Relaxed surfaces of CsLiCa2Tc2O10 (P4/nmm)

Miller indices refer to the conventional cell with roughly a = 5.5 Å, c = 18.0 Å. A slab's termination, or an adsorbate's site, needn't be the most stable one. Unless it was free, the lattice is the bulk crystal's, which may come from another functional.

A (001) slab (4 Ca, 2 Cs, 2 Li, 20 O and 4 Tc atoms), relaxed in r2SCAN:
32
Lattice="5.4389 0 0 0 5.4389 0 0 0 31.5498" pbc="T T F"
O 4.079 4.079 8.198
Cs 1.36 1.36 8.461
Tc 4.079 4.079 9.921
O 2.851 2.851 10.47
O 5.307 2.851 10.47
O 2.851 5.307 10.47
O 5.307 5.307 10.47
Ca 4.079 1.36 11.909
Ca 1.36 4.079 11.909
O 0.119 0.119 13.338
O 2.6 0.119 13.338
O 0.119 2.6 13.338
O 2.6 2.6 13.338
Tc 1.36 1.36 13.881
Li 4.079 4.079 14.043
O 1.36 1.36 15.58
O 4.079 4.079 15.97
Li 1.36 1.36 17.507
Tc 4.079 4.079 17.668
O 2.839 2.839 18.212
O 5.319 2.839 18.212
O 2.839 5.319 18.212
O 5.319 5.319 18.212
Ca 4.079 1.36 19.641
Ca 1.36 4.079 19.641
O 0.132 0.132 21.08
O 2.588 0.132 21.08
O 0.132 2.588 21.08
O 2.588 2.588 21.08
Tc 1.36 1.36 21.629
Cs 4.079 4.079 23.089
O 1.36 1.36 23.352

A (102) slab (12 Ca, 6 Cs, 6 Li, 60 O and 12 Tc atoms), relaxed in r2SCAN:
96
Lattice="5.4389 0 0 0 21.0764 0 0 0 29.8152" pbc="T T F"
O 0.102 19.805 8.224
O 2.617 19.805 8.224
Cs 4.079 1.301 8.495
Ca 4.079 18.146 8.969
Li 4.079 11.76 9.087
O 0.096 10.525 9.231
O 2.624 10.525 9.231
O 4.079 13.619 9.25
O 2.868 16.202 9.43
O 5.29 16.202 9.43
Tc 1.36 19.857 9.49
O 4.079 4.115 9.746
Ca 4.079 8.744 9.682
O 2.856 6.745 9.89
O 5.302 6.745 9.89
O 1.36 0.418 10.091
Tc 4.079 15.066 10.175
Tc 1.36 10.369 10.525
O 0.159 18.874 10.505
O 2.56 18.874 10.505
Tc 4.079 5.612 10.61
Ca 1.36 16.804 11.125
O 0.133 9.242 11.337
O 2.587 9.242 11.337
O 1.36 11.827 11.399
O 2.831 14.871 11.503
O 5.328 14.871 11.503
Ca 1.36 7.222 11.719
O 2.861 5.413 11.961
O 5.298 5.413 11.961
Cs 1.36 2.927 12.121
Li 1.36 13.529 12.371
Cs 4.079 19.67 12.889
Li 4.079 9.028 13.006
O 0.135 17.196 13.174
O 2.585 17.196 13.174
Ca 4.079 15.332 13.488
O 0.118 7.675 13.75
O 2.602 7.675 13.75
O 4.079 10.782 13.823
Ca 4.079 5.793 14
O 2.838 13.345 13.979
O 5.32 13.345 13.979
O 4.079 1.201 14.406
O 2.853 3.78 14.539
O 5.306 3.78 14.539
Tc 1.36 17.018 14.509
Tc 4.079 12.221 14.73
Tc 1.36 7.476 15.085
Tc 4.079 2.678 15.306
O 0.133 15.916 15.276
O 2.586 15.916 15.276
O 1.36 18.495 15.409
O 0.119 6.351 15.836
O 2.6 6.351 15.836
Ca 1.36 13.903 15.815
O 1.36 8.914 15.992
O 2.837 12.021 16.065
O 5.321 12.021 16.065
Ca 1.36 4.364 16.328
O 2.854 2.5 16.641
O 5.304 2.5 16.641
Li 1.36 10.668 16.809
Cs 1.36 0.026 16.926
Li 4.079 6.167 17.444
Cs 4.079 16.769 17.694
O 0.141 14.283 17.854
O 2.578 14.283 17.854
Ca 4.079 12.474 18.097
O 0.111 4.825 18.312
O 2.608 4.825 18.312
O 4.079 7.869 18.417
O 2.852 10.454 18.478
O 5.306 10.454 18.478
Ca 4.079 2.892 18.69
Tc 1.36 14.084 19.206
O 2.878 0.822 19.31
O 5.28 0.822 19.31
Tc 4.079 9.327 19.291
Tc 1.36 4.63 19.64
O 4.079 19.278 19.724
O 0.137 12.951 19.926
O 2.582 12.951 19.926
Ca 1.36 10.952 20.133
O 1.36 15.581 20.069
Tc 4.079 20.916 20.325
O 0.148 3.494 20.385
O 2.571 3.494 20.385
O 1.36 6.077 20.566
O 2.815 9.171 20.584
O 5.343 9.171 20.584
Li 1.36 7.936 20.728
Ca 1.36 1.55 20.847
Cs 1.36 18.395 21.32
O 2.822 20.968 21.592
O 5.336 20.968 21.592

A (112) slab (12 Ca, 6 Cs, 6 Li, 60 O and 12 Tc atoms), relaxed in r2SCAN with the first 38 atoms held:
96
Lattice="7.6918 0 0 0 19.6227 0 0 0 29.5645" pbc="T T F"
Tc 3.846 10.469 12.488
O 2.112 10.974 12.703
O 5.58 10.974 12.703
O 2.112 2.618 13.323
O 5.58 2.618 13.323
Tc 3.846 3.123 13.538
O 1.754 13.612 13.827
O 5.937 13.612 13.827
O 0 18.916 13.813
Tc 0 14.112 14.04
Cs 0 4.507 14.128
Li 3.846 14.26 14.103
O 3.846 18.784 14.124
O 3.846 4.717 14.217
O 3.846 10.295 14.298
Ca 1.923 0.543 14.529
Ca 5.769 0.543 14.529
O 0 10.147 14.646
O 0 15.674 14.706
O 3.846 1.939 14.918
O 3.846 16.034 14.859
Ca 1.923 11.543 15.035
Ca 5.769 11.543 15.035
O 0 1.79 15.266
O 0 7.368 15.347
Cs 3.846 7.578 15.437
O 0 12.924 15.441
Li 0 17.448 15.462
Tc 3.846 17.596 15.525
O 2.092 18.096 15.738
O 5.6 18.096 15.738
O 3.846 12.792 15.751
Tc 0 8.962 16.026
O 1.734 9.467 16.241
O 5.958 9.467 16.241
O 1.734 1.111 16.861
O 5.958 1.111 16.861
Tc 0 1.616 17.077
O 0 6.07 8.891
O 3.846 16.61 9.082
O 1.567 4.157 9.697
O 6.124 4.157 9.697
Cs 3.846 5.968 10.122
Tc 0 4.89 10.152
O 2.221 14.992 10.258
O 5.471 14.992 10.258
Tc 3.846 15.727 10.533
O 0 0.682 10.616
Li 0 15.642 10.862
Ca 1.737 2.264 11.084
Ca 5.955 2.264 11.084
O 3.846 11.612 11.063
O 0 17.541 11.318
O 0 3.428 11.532
O 0 6.026 11.49
Ca 2.121 13.17 11.614
Ca 5.571 13.17 11.614
O 3.846 3.169 11.678
O 3.846 16.993 11.693
O 3.846 8.861 11.869
Cs 0 8.892 11.974
Tc 0 19.115 11.982
O 3.846 14.333 12.131
O 0 14.142 12.159
O 1.773 19.619 12.177
O 5.918 19.619 12.177
Li 3.846 18.721 12.254
Li 0 12.986 17.311
O 2.072 12.089 17.387
O 5.619 12.089 17.387
O 0 17.375 17.433
O 3.846 17.566 17.406
Cs 3.846 3.193 17.59
Tc 3.846 12.593 17.583
O 0 3.224 17.696
O 0 8.916 17.887
O 0 14.714 17.871
O 3.846 8.657 18.032
Ca 1.725 18.537 17.95
Ca 5.967 18.537 17.95
O 3.846 6.059 18.074
O 3.846 14.167 18.246
O 0 0.473 18.502
Ca 2.109 9.821 18.48
Ca 5.583 9.821 18.48
Li 3.846 16.066 18.703
O 3.846 11.403 18.948
Tc 0 15.981 19.032
O 1.625 16.716 19.306
O 6.067 16.716 19.306
Cs 0 6.117 19.443
Tc 3.846 7.195 19.412
O 2.278 7.928 19.867
O 5.413 7.928 19.867
O 0 15.098 20.483
O 3.846 6.015 20.673

A (210) slab (20 Ca, 10 Cs, 10 Li, 100 O and 20 Tc atoms), relaxed in r2SCAN with the first 56 atoms held:
160
Lattice="12.1618 0 0 0 18.0524 0 0 0 28.4351" pbc="T T F"
Li 10.338 1.733 12.393
Ca 4.257 3.867 12.393
Tc 10.338 5.853 12.393
O 10.338 7.585 12.393
Cs 10.338 10.695 12.393
Ca 4.257 14.185 12.393
Tc 10.338 16.159 12.393
O 10.338 17.857 12.393
O 6.134 2.437 12.841
O 6.141 12.748 12.822
O 11.982 5.304 12.942
O 12.002 15.615 12.948
O 0.16 2.437 13.055
O 0.179 12.748 13.061
O 6.021 5.304 13.181
O 6.028 15.615 13.161
O 1.824 0.196 13.609
Tc 1.824 1.894 13.609
Ca 7.905 3.867 13.609
Cs 1.824 7.357 13.609
O 1.824 10.467 13.609
Tc 1.824 12.199 13.609
Ca 7.905 14.185 13.609
Li 1.824 16.319 13.609
O 9.789 5.304 14.038
O 9.783 15.615 14.058
O 3.489 2.437 14.164
O 3.469 12.748 14.158
O 3.828 5.304 14.277
O 3.809 15.615 14.271
O 9.676 2.437 14.378
O 9.67 12.748 14.397
Li 5.473 1.733 14.826
Ca 11.554 3.867 14.826
Tc 5.473 5.853 14.826
O 5.473 7.585 14.826
Cs 5.473 10.695 14.826
Ca 11.554 14.185 14.826
Tc 5.473 16.159 14.826
O 5.473 17.857 14.826
O 1.27 2.437 15.274
O 1.276 12.748 15.254
O 7.118 5.304 15.374
O 7.137 15.615 15.38
O 7.457 2.437 15.487
O 7.476 12.748 15.494
O 1.156 5.304 15.613
O 1.163 15.615 15.594
O 9.121 0.196 16.042
Tc 9.121 1.894 16.042
Ca 3.04 3.867 16.042
Cs 9.121 7.357 16.042
O 9.121 10.467 16.042
Tc 9.121 12.199 16.042
Ca 3.04 14.185 16.042
Li 9.121 16.319 16.042
O 11.319 11.176 7.442
O 10.238 2.658 7.983
O 3.758 5.16 8.266
O 0.782 2.154 8.426
O 3.6 15.438 8.413
O 1.524 12.052 8.633
O 11.133 0.055 8.716
Cs 11.822 7.182 8.695
Tc 11.372 1.748 8.884
Ca 5.762 4.115 8.912
Tc 12.093 11.516 8.906
Ca 5.622 14.381 8.947
O 7.524 5.238 9.084
O 1.44 5.034 9.326
Li 11.862 16.508 9.436
O 7.261 2.337 9.549
O 7.27 12.489 9.492
O 7.351 15.382 9.453
O 1.323 15.628 9.5
O 2.86 7.432 9.709
Tc 3.039 5.707 9.784
O 11.225 12.736 9.807
Ca 8.981 3.983 9.891
O 0.012 10.077 9.853
Tc 3.03 16.104 9.939
O 3.022 17.822 9.879
Ca 8.989 14.211 9.984
Cs 3.363 10.336 10.434
O 11.14 2.257 10.535
O 4.686 5.314 10.535
O 5.065 2.435 10.619
O 5.068 12.788 10.583
O 4.677 15.674 10.626
Li 3.49 1.391 10.701
O 10.888 5.257 10.725
O 10.883 15.511 10.719
Cs 6.8 7.283 10.825
Li 6.82 16.319 10.942
Tc 6.754 1.869 11.204
Ca 0.681 3.982 11.243
Tc 6.693 12.169 11.166
Ca 0.657 14.25 11.244
O 6.736 0.174 11.273
O 6.586 10.452 11.325
O 2.505 5.259 11.537
O 8.348 12.766 11.703
O 2.476 15.542 11.666
O 8.405 2.462 11.75
O 2.375 2.396 11.909
O 8.704 5.326 11.851
O 2.351 12.693 11.926
O 8.701 15.648 11.859
O 4.946 5.36 16.509
O 4.922 15.657 16.527
O 10.758 2.404 16.576
O 10.755 12.727 16.584
O 11.111 5.286 16.732
O 11.054 15.59 16.685
O 4.821 2.51 16.769
O 4.792 12.793 16.898
O 0.711 7.6 17.11
Ca 6.64 3.803 17.191
Ca 6.616 14.07 17.192
Tc 0.543 16.184 17.231
O 0.561 17.879 17.162
Tc 0.604 5.883 17.269
Li 0.477 1.733 17.494
Cs 0.497 10.769 17.61
O 8.575 2.541 17.716
O 8.571 12.796 17.71
Li 3.807 16.661 17.734
O 2.62 2.378 17.809
O 2.233 15.617 17.816
O 2.229 5.264 17.852
O 2.611 12.739 17.9
O 8.319 15.796 17.901
Cs 3.934 7.717 18.001
Tc 4.267 1.948 18.496
Ca 10.47 3.841 18.451
Ca 10.478 14.069 18.545
O 4.275 0.23 18.556
O 8.233 5.316 18.628
O 7.285 7.976 18.582
O 4.437 10.621 18.726
Tc 4.258 12.345 18.651
O 5.974 2.424 18.935
O 0.027 5.563 18.943
O 0.036 15.715 18.886
Li 7.597 1.545 18.999
O 12.108 2.671 18.982
O 5.857 13.019 19.109
O 11.935 12.814 19.351
Ca 1.675 3.672 19.488
Tc 7.365 6.536 19.529
Ca 1.535 13.938 19.523
Tc 8.087 16.304 19.552
Cs 7.637 10.87 19.74
O 8.326 17.998 19.719
O 5.773 6 19.802
O 3.697 2.614 20.022
O 6.515 15.899 20.01
O 3.539 12.892 20.169
O 9.221 15.394 20.452
O 8.14 6.876 20.993

A (113) slab (16 Ca, 8 Cs, 8 Li, 80 O and 16 Tc atoms), relaxed in r2SCAN with the first 64 atoms held:
128
Lattice="7.6918 0 0 3.8459 21.4244 0 0 0 31.6831" pbc="T T F"
O 7.692 6.701 12.826
O 2.092 10.051 12.909
O 5.6 10.051 12.909
O 3.846 6.498 13.145
Tc 3.846 10.509 13.201
Li 7.692 10.644 13.288
O 3.846 3.642 13.377
Cs 7.692 3.834 13.5
Ca 1.923 7.81 13.759
Ca 5.769 7.81 13.759
O 3.846 15.284 13.771
O 5.958 18.645 13.837
O 9.426 18.645 13.837
O 3.846 11.94 14.116
O 7.692 15.103 14.056
Tc 7.692 19.107 14.133
Tc 3.846 5.101 14.31
O 7.692 12.269 14.327
O 3.846 9.106 14.387
O 2.112 5.564 14.606
O 5.58 5.564 14.606
O 7.692 8.924 14.671
Ca 5.769 16.398 14.684
Ca 9.615 16.398 14.684
Cs 3.846 20.375 14.943
O 7.692 20.567 15.065
Li 3.846 13.565 15.155
Tc 7.692 13.7 15.241
O 7.692 17.711 15.298
O 5.937 14.158 15.534
O 9.446 14.158 15.534
O 3.846 17.507 15.617
O 3.846 4.63 16.066
O 1.754 7.98 16.149
O 5.937 7.98 16.149
O 7.692 4.427 16.385
Tc 7.692 8.437 16.442
Li 3.846 8.573 16.529
O 7.692 1.571 16.618
Cs 3.846 1.763 16.74
Ca 1.923 5.739 17
Ca 5.769 5.739 17
O 7.692 13.213 17.012
O 5.58 16.573 17.078
O 9.804 16.573 17.078
O 3.846 13.032 17.296
O 7.692 9.868 17.357
Tc 3.846 17.036 17.373
Tc 7.692 3.03 17.55
O 7.692 7.035 17.628
O 3.846 10.198 17.567
O 1.734 3.493 17.846
O 5.958 3.493 17.846
O 3.846 6.853 17.912
Ca 5.769 14.327 17.924
Ca 9.615 14.327 17.924
Cs 7.692 18.303 18.183
O 3.846 18.495 18.306
Li 7.692 11.493 18.395
Tc 3.846 11.629 18.482
O 3.846 15.64 18.539
O 5.6 12.087 18.774
O 9.783 12.087 18.774
O 7.692 15.436 18.857
O 7.692 13.782 8.699
O 6.064 12.008 9.61
O 9.32 12.008 9.61
O 7.692 8.532 9.832
O 7.692 1.303 9.929
Tc 7.692 12.686 9.996
O 7.692 5.699 10.202
Li 3.846 12.547 10.317
Cs 3.846 5.762 10.39
O 5.428 20.762 10.521
O 9.956 20.762 10.521
Ca 5.964 9.991 10.651
Ca 9.419 9.991 10.651
O 3.846 17.184 10.845
Tc 7.692 7.178 11.051
O 3.846 14.342 11.081
Tc 3.846 21.419 11.05
O 1.756 7.661 11.33
O 5.935 7.661 11.33
O 7.692 11.051 11.346
O 7.692 13.754 11.34
O 3.846 10.852 11.351
Cs 3.846 0.934 11.498
Ca 5.577 18.668 11.568
Ca 9.807 18.668 11.568
Tc 3.846 15.785 11.996
Li 7.692 15.349 12.208
O 3.846 19.757 12.2
O 5.617 16.251 12.274
O 9.767 16.251 12.274
O 7.692 19.454 12.303
O 7.692 0.936 12.524
O 7.692 21.202 19.16
O 7.692 2.683 19.38
O 2.075 5.887 19.41
O 5.617 5.887 19.41
O 3.846 2.381 19.483
Li 7.692 6.789 19.475
Tc 3.846 6.353 19.687
Ca 2.115 3.469 20.115
Ca 5.577 3.469 20.115
Cs 3.846 21.203 20.185
O 7.692 8.384 20.343
O 7.692 11.087 20.337
O 3.846 11.285 20.332
O 5.935 14.477 20.353
O 9.448 14.477 20.353
Tc 3.846 0.719 20.633
O 3.846 7.795 20.602
Tc 7.692 14.959 20.632
O 3.846 4.953 20.838
Ca 5.964 12.147 21.032
Ca 9.419 12.147 21.032
O 2.264 1.375 21.162
O 5.428 1.375 21.162
Cs 3.846 16.376 21.293
Li 3.846 9.591 21.366
O 7.692 16.439 21.481
Tc 7.692 9.452 21.687
O 7.692 20.834 21.755
O 7.692 13.605 21.851
O 6.064 10.13 22.074
O 9.32 10.13 22.074
O 7.692 8.355 22.984

A (113) slab (16 Ca, 8 Cs, 8 Li, 80 O and 16 Tc atoms), relaxed in r2SCAN:
128
Lattice="7.6918 0 0 3.8459 21.4244 0 0 0 30.242" pbc="T T F"
O 2.44 2.424 7.587
O 5.252 2.424 7.587
Tc 3.846 1.975 8.437
O 3.846 18.966 8.62
O 3.846 0.26 8.704
O 7.692 18.784 8.708
Ca 5.662 19.903 8.995
Ca 9.721 19.903 8.995
O 7.692 15.945 9.332
Cs 7.692 3.15 9.356
O 7.692 0.232 9.724
Li 3.846 17.605 9.832
O 3.846 2.787 9.955
Tc 7.692 17.488 10.004
O 5.927 17.911 10.237
O 9.457 17.911 10.237
O 3.846 9.028 10.258
O 6.252 12.24 10.427
O 9.131 12.24 10.427
Cs 3.846 6.307 10.465
O 7.692 5.901 10.651
O 7.692 8.839 10.723
Ca 2.14 9.801 11.174
Ca 5.552 9.801 11.174
O 5.568 20.665 11.23
O 9.815 20.665 11.23
Tc 7.692 12.541 11.33
Li 3.846 12.747 11.356
Tc 3.846 21.234 11.489
Tc 7.692 7.287 11.682
O 7.692 17.369 11.873
O 1.752 7.629 12.011
O 5.94 7.629 12.011
O 7.692 14.1 12.006
O 3.846 17.268 12
O 7.692 1.373 12.241
O 3.846 14.418 12.157
O 3.846 11.172 12.275
Cs 3.846 0.996 12.456
Ca 5.768 18.565 12.51
Ca 9.616 18.565 12.51
O 7.692 11.346 12.552
O 3.846 20.063 12.896
Tc 3.846 15.836 13.125
Li 7.692 15.774 13.059
O 7.692 6.705 13.438
O 5.579 16.273 13.441
O 9.804 16.273 13.441
O 7.692 19.728 13.459
O 2.147 9.978 13.613
O 5.545 9.978 13.613
O 3.846 6.379 13.845
Tc 3.846 10.466 14.012
O 3.846 3.543 14.121
Cs 7.692 3.838 14.247
Ca 1.921 7.709 14.402
Ca 5.77 7.709 14.402
Li 7.692 10.575 14.387
O 3.846 15.325 14.905
O 5.96 18.72 14.889
O 9.424 18.72 14.889
Tc 3.846 5.009 15.033
O 3.846 11.858 15
O 7.692 15.174 15.087
O 3.846 9.035 15.155
O 7.692 12.351 15.242
Tc 7.692 19.2 15.209
O 7.692 8.884 15.337
O 2.114 5.489 15.353
O 5.578 5.489 15.353
Ca 5.767 16.5 15.84
Ca 9.616 16.5 15.84
Li 3.846 13.634 15.855
Cs 3.846 20.371 15.995
O 7.692 20.665 16.121
Tc 7.692 13.743 16.23
O 7.692 17.83 16.397
O 5.993 14.231 16.629
O 9.391 14.231 16.629
O 3.846 4.481 16.783
O 1.733 7.936 16.801
O 5.958 7.936 16.801
O 3.846 17.503 16.804
Tc 7.692 8.373 17.117
Li 3.846 8.435 17.183
O 7.692 4.146 17.346
Ca 1.922 5.644 17.732
Ca 5.77 5.644 17.732
O 3.846 12.862 17.69
Cs 3.846 1.788 17.786
O 7.692 1.411 18.001
O 7.692 13.037 17.967
O 7.692 9.791 18.085
O 7.692 6.941 18.242
O 3.846 10.109 18.236
O 5.597 16.58 18.231
O 9.786 16.58 18.231
O 3.846 6.84 18.369
Tc 3.846 16.922 18.56
Tc 7.692 2.975 18.753
Li 7.692 11.462 18.886
Tc 3.846 11.668 18.912
O 1.722 3.544 19.012
O 5.969 3.544 19.012
Ca 5.986 14.407 19.068
Ca 9.397 14.407 19.068
O 3.846 15.369 19.519
O 3.846 18.308 19.591
O 2.406 11.969 19.815
O 5.285 11.969 19.815
Cs 7.692 17.902 19.777
O 2.081 6.298 20.005
O 5.611 6.298 20.005
O 7.692 15.181 19.984
Tc 3.846 6.721 20.238
O 7.692 21.422 20.287
Li 7.692 6.604 20.41
O 7.692 2.553 20.518
O 3.846 8.263 20.91
Cs 3.846 21.059 20.886
Ca 1.817 4.306 21.247
Ca 5.875 4.306 21.247
O 3.846 2.525 21.538
O 3.846 5.424 21.534
O 7.692 5.243 21.622
Tc 3.846 0.809 21.805
O 2.44 0.36 22.656
O 5.252 0.36 22.656
